Sr3Al2In4 (C2/m)

This crystal was modelled from Sr3Al2Sn4 (C2/m; itself a constructed crystal) by replacing Sn by In.

The DFT code relaxed the cell in PBEsol, with the DFT code's soft PAW datasets, plane waves to 420 eV, Gaussian smearing of 0.1 eV. A copy was also relaxed with the hybrid HSE06, the machine-learned potential PET-OMat-S and r2SCAN.

Computing times, on virtual CPUs of a shared Intel Xeon server
Method | k-points | One run
PBEsol | 8×8×4 | 96 s on 1 CPU
r2SCAN | 8×8×4 | 1.8 min on 1 CPU
HSE06 | 8×8×4 | 1.7 min on 8 CPUs
HISS | 8×8×4 | 1.7 min on 8 CPUs
PET-OMat-S | n/a | under 1 s on 1 CPU
One run is the wall time to compute the 9-atom cell from scratch, at fixed geometry with those k-points, plus any analysis of its bands, orbitals and charges, which differs between methods.

HSE06 tends to make a metal's bands too wide and its moments too large, so a GGA is often nearer to measurement. The density of states is a broadened average over interpolated bands, and can be 20% or more from the value at the Fermi level itself.

The crystal is monoclinic (C2/m). Its primitive cell in fractional coordinates:
a, b, c = 6.323, 6.323, 9.355 Å; α, β, γ = 106.91°, 106.91°, 45.24°
Al 0.3371 0.3371 0.6752
Al 0.6629 0.6629 0.3248
Sr 0 0 0
Sr 0.362 0.362 0.3193
Sr 0.638 0.638 0.6807
In 0.096 0.096 0.4211
In 0.904 0.904 0.5789
In 0.2794 0.2794 0.9376
In 0.7206 0.7206 0.0624

At 0 K, PBEsol finds no imaginary vibration at the zone centre.

Property | PBEsol | HSE06 | PET-OMat-S | r2SCAN
Formation energy (eV/atom) | −0.387 | −0.410 | −0.363 | −0.474
Volume per atom (Å³) | 28.01 | 29.22 | 29.66 | 29.15
Bulk modulus (GPa) | 39 | n/a | 36 | 39
Density of states at E_F (states/eV per atom) | 0.40 | 0.31 | n/a | 0.35
Shear modulus (GPa) | 26 | n/a | 23 | 27
Debye temperature from elasticity (K) | 247 | n/a | 234 | 251
Highest phonon at Γ (cm⁻¹) | 262 | n/a | 247 | 262

It has no band gap in PBEsol. It has none in HSE06 or HISS either.